Relaxed surfaces of MgNiAs2O7 (P21/c)

Miller indices refer to the conventional cell with roughly a = 7.3 Å, b = 8.6 Å, c = 9.7 Å, beta = 113.4°. A slab's termination, or an adsorbate's site, needn't be the most stable one. Unless it was free, the lattice is the bulk crystal's, which may come from another functional.

A (110) slab (16 As, 8 Mg, 8 Ni and 56 O atoms), relaxed in r2SCAN+U with the first 32 atoms held:
88
Lattice="9.5423 0 0 -2.948 10.7207 0 0 0 24.1581" pbc="T T F"
As 4.493 2.205 10.445
As 5.55 7.737 10.512
As -0.278 1.998 10.604
As 0.779 7.379 10.787
Ni 2.859 9.664 10.806
O 5.11 0.778 10.99
Mg 6.968 4.455 11.056
Mg -1.499 9.943 11.222
O 6.338 6.47 11.286
Ni 2.611 4.786 11.433
O 4.224 8.254 11.402
O 0.872 1.176 11.495
O 3.43 2.923 11.531
O -0.547 8.106 11.515
O 8.201 2.863 11.577
O 1.827 6.578 11.817
O -1.128 5.376 12.341
O 1.246 3.848 12.643
O 6.811 9.032 12.627
O 2.04 9.091 12.581
O 2.774 0.057 12.663
Ni -1.912 7.169 12.726
O 6.017 3.7 12.756
Mg 2.197 2.011 12.936
O 3.903 5.484 12.873
Mg 3.273 7.499 13.102
O 8.079 0.456 13.168
Ni 7.382 2.29 13.352
As -0.08 4.576 13.371
As 4.691 4.218 13.647
As 0.977 9.956 13.554
As 5.748 9.749 13.713
O 1.846 1.646 7.132
O 0.058 4.888 7.336
O 0.918 10.351 7.303
O 4.813 4.945 7.442
O 2.886 7.071 7.496
O 5.922 10.369 7.509
Ni 0.829 3.164 7.624
O 7.096 1.856 7.721
O -1.222 7.375 7.905
Mg 2.129 8.859 7.949
As 2.808 0.641 8.087
Mg 6.172 3.646 8.12
Ni -2.316 9.061 8.238
As 3.9 6.031 8.323
As 7.648 0.413 8.354
As -0.809 5.843 8.424
O 3.506 10.017 8.816
O 3.676 1.932 8.922
O 5.128 7.212 8.923
O 7.477 4.899 9.038
O -1.063 10.415 9.149
O 0.39 3.01 9.478
O 3.211 5.294 9.641
O 0.275 6.045 9.795
O 1.534 8.526 9.818
O 8.25 0.742 9.972
O 5.644 3.327 9.98
O 6.605 8.96 10.066
O 3.636 2.994 14.092
O 4.938 0.491 14.186
O 4.596 8.627 14.178
O -0.836 3.429 14.34
O 0.424 5.909 14.363
O 7.03 6.66 14.518
O 0.308 8.944 14.68
O 1.761 1.539 15.009
O 2.763 7.055 15.12
O 5.113 4.743 15.235
O 6.564 10.022 15.237
O 6.734 1.937 15.342
As 1.507 6.111 15.734
As 5.541 0.821 15.804
As 6.341 5.923 15.836
Ni 3.014 2.893 15.92
Mg 4.068 8.308 16.038
As 0.839 0.593 16.071
Mg 8.112 3.095 16.209
O 1.921 4.579 16.253
O 3.145 10.098 16.437
Ni -0.131 8.789 16.534
O 4.318 1.585 16.649
O 7.355 4.883 16.662
O 5.427 7.009 16.717
O 0.64 7.066 16.822
O -0.22 1.603 16.855
O -1.148 10.308 17.026

A (001) slab (16 As, 8 Mg, 8 Ni and 56 O atoms), relaxed in r2SCAN+U with the first 60 atoms held:
88
Lattice="7.17 0 0 0 8.4979 0 0 0 34.5417" pbc="T T F"
Ni 1.721 4.799 11.37
O 0.124 3.613 11.509
O 0.462 0.875 11.947
O 3.527 0.8 12.005
Mg 2.006 7.915 11.952
O 5.314 5.606 12.107
O 0.806 6.28 12.455
As 7.163 2.35 12.6
As 6.5 6.148 13.244
O 5.687 2.218 13.389
O 1.179 2.892 13.736
O 2.967 7.698 13.839
Mg 4.487 0.583 13.891
O 6.032 7.623 13.896
O 6.369 4.885 14.334
Ni 4.773 3.699 14.474
O 3.334 5.04 14.589
O 3.472 2.162 14.785
As 2.681 6.504 14.972
As 1.851 2.255 15.221
O 1.06 6.411 15.407
O 1.198 0.791 15.603
Ni 6.929 7.948 15.719
O 5.333 0.636 15.858
O 5.67 3.374 16.296
Mg 0.045 4.832 16.301
O 1.565 3.449 16.354
O 3.353 7.141 16.456
O 6.015 6.467 16.804
As 5.201 1.899 16.949
As 4.539 6.599 17.593
O 3.726 2.031 17.738
O 6.388 1.357 18.085
Mg 2.526 3.666 18.24
O 1.005 5.049 18.188
O 4.07 5.124 18.246
O 4.408 7.862 18.683
Ni 2.811 0.55 18.823
O 1.372 7.707 18.938
O 1.51 2.087 19.135
As 0.719 6.243 19.321
As 7.059 1.994 19.57
O 6.268 6.336 19.756
O 6.407 3.458 19.953
Ni 4.968 4.799 20.068
O 3.371 3.613 20.208
O 3.708 0.875 20.645
O 6.773 0.8 20.703
Mg 5.253 7.915 20.65
O 1.391 5.606 20.805
O 4.053 6.28 21.153
As 3.24 2.35 21.298
As 2.577 6.148 21.942
O 1.764 2.218 22.087
O 4.426 2.892 22.435
O 6.214 7.698 22.537
Mg 0.564 0.583 22.59
O 2.109 7.623 22.595
O 2.446 4.885 23.032
Ni 0.849 3.699 23.172
O 2.339 2.827 7.193
As 1.636 2.845 8.629
O 0.085 2.095 8.854
O 1.279 4.337 9.406
O 5.012 5.106 9.5
Mg 6.375 3.742 9.699
O 2.524 1.758 9.775
Ni 6.487 0.79 10.087
O 5.52 7.677 10.324
O 5.193 2.232 10.389
As 4.665 6.282 10.599
O 3.012 6.474 10.93
As 3.632 2.159 11.031
O 3.232 3.599 11.748
O 6.508 4.898 22.794
As 6.108 6.338 23.51
O 6.728 2.024 23.612
As 5.075 2.216 23.942
O 4.22 0.82 24.216
O 4.548 6.266 24.153
Ni 3.254 7.707 24.455
Mg 3.365 4.755 24.843
O 0.046 6.739 24.767
O 4.727 3.391 25.042
O 1.292 4.16 25.135
O 2.485 6.403 25.688
As 0.935 5.652 25.912
O 0.23 5.669 27.348

A (12-2) slab (32 As, 16 Mg, 16 Ni and 112 O atoms), relaxed in r2SCAN+U with the first 80 atoms held:
176
Lattice="12.7777 0 0 2.7231 13.295 0 0 0 27.7396" pbc="T T F"
O 13.115 6.636 11.51
O 7.933 7.519 11.5
O 6.695 0.846 11.637
O 13.59 4.056 11.596
O 2.224 10.693 11.651
Ni 8.699 0.429 11.761
Mg 2.783 3.441 11.847
As 13.885 8.151 11.832
Mg 9.73 6.54 11.916
O 6.903 10.043 11.982
As 8.131 11.289 11.969
Ni 3.858 9.543 12.051
O 12.835 12.383 12.06
As 12.824 1.442 12.164
O 4.223 1.933 12.248
As 6.943 4.606 12.16
O 5.232 8.102 12.154
O 8.597 4.785 12.322
O 11.081 5.037 12.298
O 2.677 7.889 12.372
O 1.668 1.72 12.465
As 12.734 5.216 12.459
As 6.854 8.38 12.456
Ni 3.043 0.279 12.569
O 9.566 10.734 12.56
O 2.72 13.074 12.638
Mg 9.947 3.283 12.703
As 14.27 11.828 12.651
As 5.793 1.671 12.788
Mg 4.117 6.381 12.772
Ni 10.978 9.393 12.859
O 6.088 5.767 13.024
O 12.983 8.976 12.983
O 7.399 12.424 12.969
O 11.745 2.303 13.12
O 6.563 3.187 13.11
O 8.903 1.547 13.4
O 3.272 4.567 13.497
O 10.229 7.651 13.656
O 4.229 10.519 13.722
O 13.247 5.372 14.018
O 7.247 8.24 14.084
O 14.204 11.324 14.243
O 5.85 1.049 14.34
O 3.008 0.293 14.62
O 10.913 12.704 14.63
O 11.389 10.124 14.716
O 10.077 3.467 14.77
O 4.493 6.915 14.757
Ni 6.498 6.498 14.881
As 8.96 0.925 14.952
Mg 13.359 9.51 14.967
Mg 7.529 12.608 15.036
O 1.979 2.817 15.102
As 3.207 4.063 15.089
Ni 11.711 2.317 15.17
O 7.911 5.157 15.18
O 0.307 0.876 15.274
As 10.622 7.511 15.284
As 4.742 10.675 15.28
O 2.022 8.002 15.368
O 6.395 10.854 15.442
O 8.879 11.106 15.417
O 10.53 0.663 15.491
As 1.93 1.154 15.576
O 12.244 7.789 15.585
As 10.533 11.285 15.579
O 4.641 3.508 15.68
Ni 13.619 6.348 15.689
As 9.345 4.602 15.771
O 10.573 5.848 15.758
Mg 7.746 9.351 15.823
As 3.592 7.74 15.908
Mg 14.693 12.45 15.892
Ni 6.054 2.167 15.979
O 8.058 1.75 16.103
O 2.475 5.198 16.089
O 3.886 11.835 16.144
O 9.544 8.372 16.239
O 4.361 9.255 16.229
O 3.049 2.661 7.089
O 10.135 5.881 7.107
O 4.054 8.76 7.433
O 10.891 11.494 7.662
O 10.21 1.271 8.518
O 2.28 0.604 8.59
As 3.233 2.074 8.572
O 4.526 4.566 8.564
As 10.352 5.379 8.614
O 5.822 11.328 8.589
O 11.6 7.993 8.665
O 9.451 3.874 8.806
As 4.704 8.599 8.896
O 7.496 2.079 8.97
As 11.694 11.729 9.045
Ni 5.967 3.356 9.094
O 1.932 5.669 9.087
O 6.428 8.63 9.112
Mg 7.418 10.377 9.113
O 13.396 11.768 9.135
Mg 11.709 0.214 9.229
O 4.835 1.696 9.155
O 11.994 5.163 9.179
O 9.047 9.096 9.206
O 3.174 12.166 9.174
As 9.162 2.269 9.319
Ni 13.083 6.903 9.315
As 4.846 12.389 9.415
As 3.594 5.528 9.541
Ni 7.962 7.447 9.519
Ni 0.83 4.015 9.587
O 4.399 7.039 9.647
Mg 6.387 0.421 9.711
As 10.663 8.865 9.716
Mg 14.911 10.466 9.657
O 2.462 2.952 9.848
O 9.507 6.27 9.829
O 10.985 12.964 9.976
O 3.948 9.601 10.055
O 13.887 8.631 10.209
O 11.376 10.371 10.151
O 8.194 11.784 10.345
O 12.404 1.532 10.547
O 6.464 4.497 10.583
O 9.375 2.194 11
O 5.253 12.491 11.026
O 3.608 5.165 11.18
O 10.712 8.218 11.274
O 6.765 7.673 16.466
O 13.868 10.727 16.56
O 5.379 0.401 16.741
O 12.224 3.399 16.714
O 2.349 1.064 17.192
O 11.012 11.394 17.156
O 9.282 4.107 17.395
O 3.59 7.261 17.531
O 6.1 5.52 17.588
O 13.528 6.29 17.685
O 6.491 2.927 17.763
O 7.971 9.625 17.91
O 15.014 12.939 17.891
Mg 8.366 2.175 18.029
As 6.813 7.026 18.024
Mg 2.565 5.425 18.082
O 13.079 8.851 18.093
Ni 9.514 8.445 18.221
As 13.882 10.363 18.199
Ni 3.869 11.875 18.153
As 12.63 3.503 18.325
As 5.591 0.328 18.421
Ni 4.392 8.988 18.425
Mg 3.044 2.382 18.51
O 8.429 6.796 18.534
O 9.919 0.9 18.584
O 1.524 3.725 18.565
O 4.08 4.124 18.604
Mg 10.058 5.515 18.626
O 11.048 7.261 18.627
O 5.482 10.727 18.562
Ni 11.51 12.535 18.646
As 5.782 4.162 18.694
O 2.766 10.222 18.653
O 7.257 0.517 18.769
As 12.771 7.292 18.843
O 8.02 12.02 18.943
O 5.876 7.899 19.074
As 7.124 10.512 19.126
As 11.52 0.522 19.168
O 4.545 1.329 19.22
O 12.472 1.993 19.15
O 11.654 4.564 19.151
O 12.95 11.324 19.176
O 6.584 4.397 20.078
O 13.42 7.132 20.308
O 7.342 10.006 20.632
O 14.428 13.229 20.65

A (102) slab (32 As, 16 Mg, 16 Ni and 112 O atoms), relaxed in r2SCAN+U with the first 76 atoms held:
176
Lattice="8.4979 0 0 0 20.2291 0 0 0 26.3452" pbc="T T F"
Ni 4.799 1.519 11.115
O 0.875 2.904 11.095
Ni 7.948 11.634 11.115
O 3.374 13.019 11.095
O 6.336 0.211 11.393
O 6.411 10.325 11.393
As 2.35 3.608 11.483
Mg 0.583 6.579 11.498
As 1.899 13.723 11.483
Mg 3.666 16.694 11.498
O 3.458 0.17 11.63
O 2.218 5.28 11.561
O 5.04 7.921 11.632
As 2.255 9.531 11.565
O 0.791 10.285 11.63
O 2.031 15.394 11.561
O 7.707 18.036 11.632
As 1.994 19.646 11.565
O 6.28 2.812 11.702
As 6.504 8.675 11.697
O 6.467 12.926 11.702
As 6.243 18.789 11.697
Mg 7.915 1.512 11.764
As 6.148 4.483 11.779
Mg 4.832 11.627 11.764
As 6.599 14.598 11.779
O 2.162 7.881 11.869
O 2.087 17.995 11.869
Ni 3.699 6.572 12.147
Ni 0.55 16.687 12.147
O 7.623 5.187 12.167
O 5.124 15.302 12.167
O 0.8 0.162 12.465
O 3.449 10.277 12.465
O 4.885 5.071 12.707
O 7.862 15.185 12.707
O 2.892 3.026 13.019
O 1.357 13.14 13.019
O 7.141 8.707 13.326
O 5.606 18.821 13.326
O 0.636 6.662 13.638
O 3.613 16.777 13.638
O 7.698 1.456 13.88
O 5.049 11.57 13.88
Ni 7.948 5.16 14.198
O 3.374 6.546 14.178
Ni 4.799 15.275 14.198
O 0.875 16.66 14.178
O 6.411 3.852 14.476
O 6.336 13.967 14.476
Mg 0.583 0.106 14.581
As 2.255 3.058 14.648
As 1.899 7.249 14.566
O 2.031 8.921 14.644
Mg 3.666 10.221 14.581
As 1.994 13.172 14.648
As 2.35 17.364 14.566
O 2.218 19.036 14.644
O 5.04 1.448 14.715
O 0.791 3.812 14.713
O 7.707 11.562 14.715
O 3.458 13.926 14.713
As 6.504 2.202 14.78
Mg 4.832 5.153 14.847
O 6.467 6.453 14.785
As 6.243 12.316 14.78
Mg 7.915 15.268 14.847
O 6.28 16.567 14.785
As 6.599 8.125 14.862
As 6.148 18.239 14.862
O 2.162 1.407 14.952
O 2.087 11.522 14.952
Ni 3.699 0.099 15.23
Ni 0.55 10.213 15.23
O 5.124 8.828 15.25
O 7.623 18.943 15.25
O 6.944 1.51 7.028
O 5.802 11.624 7.028
O 3.491 9.31 7.439
O 0.758 19.424 7.439
O 4.994 4.235 7.844
O 7.753 14.349 7.844
Ni 4.834 8.065 8.098
O 0.794 9.221 8.138
Ni 7.913 18.18 8.098
O 3.455 19.335 8.138
O 6.38 6.679 8.171
O 6.366 16.794 8.171
O 2.109 1.548 8.34
O 2.14 11.662 8.34
As 2.26 9.953 8.366
As 1.988 20.067 8.366
As 6.632 0.924 8.506
Mg 3.803 2.781 8.515
O 2.095 4.219 8.496
As 6.115 11.039 8.506
Mg 0.446 12.896 8.515
O 2.154 14.334 8.496
O 7.746 4.317 8.631
As 6.246 5.017 8.589
O 6.234 9.29 8.609
O 5.001 14.432 8.631
As 6.501 15.131 8.589
O 6.513 19.404 8.609
O 3.556 6.649 8.806
Mg 7.836 8.087 8.81
O 0.693 16.763 8.806
Mg 4.91 18.202 8.81
Ni 0.504 2.799 8.95
As 2.177 5.809 8.927
Ni 3.745 12.913 8.95
As 2.072 15.923 8.927
O 5.122 1.449 9.154
O 7.625 11.563 9.154
O 0.804 6.568 9.403
O 3.445 16.683 9.403
O 7.842 1.411 9.622
O 4.905 11.526 9.622
O 2.897 9.545 9.954
O 1.352 19.659 9.954
O 5.674 5.177 10.269
O 7.072 15.291 10.269
O 3.614 3.094 10.532
O 0.634 13.209 10.532
O 7.702 7.9 10.82
O 5.045 18.014 10.82
O 3.453 3.833 15.525
O 0.796 13.947 15.525
O 7.863 8.639 15.813
O 4.883 18.753 15.813
O 1.425 6.556 16.076
O 2.824 16.67 16.076
O 7.145 2.188 16.392
O 5.601 12.302 16.392
O 0.656 0.207 16.723
O 3.593 10.321 16.723
O 5.053 5.164 16.943
O 7.693 15.278 16.943
O 3.376 0.169 17.192
O 0.873 10.284 17.192
As 6.426 5.923 17.419
Ni 4.753 8.934 17.396
As 6.321 16.038 17.419
Ni 7.994 19.049 17.396
Mg 3.588 3.645 17.536
O 7.806 5.084 17.539
Mg 0.661 13.76 17.536
O 4.941 15.198 17.539
O 1.985 2.443 17.736
O 3.497 7.415 17.713
O 2.264 12.557 17.736
O 0.752 17.53 17.713
As 1.866 0.693 17.839
As 1.997 6.716 17.756
O 6.344 7.513 17.85
Mg 8.052 8.951 17.831
As 2.383 10.808 17.839
As 2.252 16.83 17.756
O 6.403 17.628 17.85
Mg 4.695 19.066 17.831
O 6.389 0.07 18.005
As 6.509 1.78 17.979
O 6.358 10.185 18.005
As 6.238 11.894 17.979
O 5.043 2.511 18.208
Ni 0.585 3.667 18.246
O 2.132 5.054 18.174
O 7.704 12.626 18.208
Ni 3.664 13.782 18.246
O 2.117 15.168 18.174
O 0.745 7.498 18.501
O 3.504 17.612 18.501
O 7.74 2.423 18.905
O 5.007 12.538 18.905
O 1.552 0.107 19.316
O 2.697 10.222 19.316
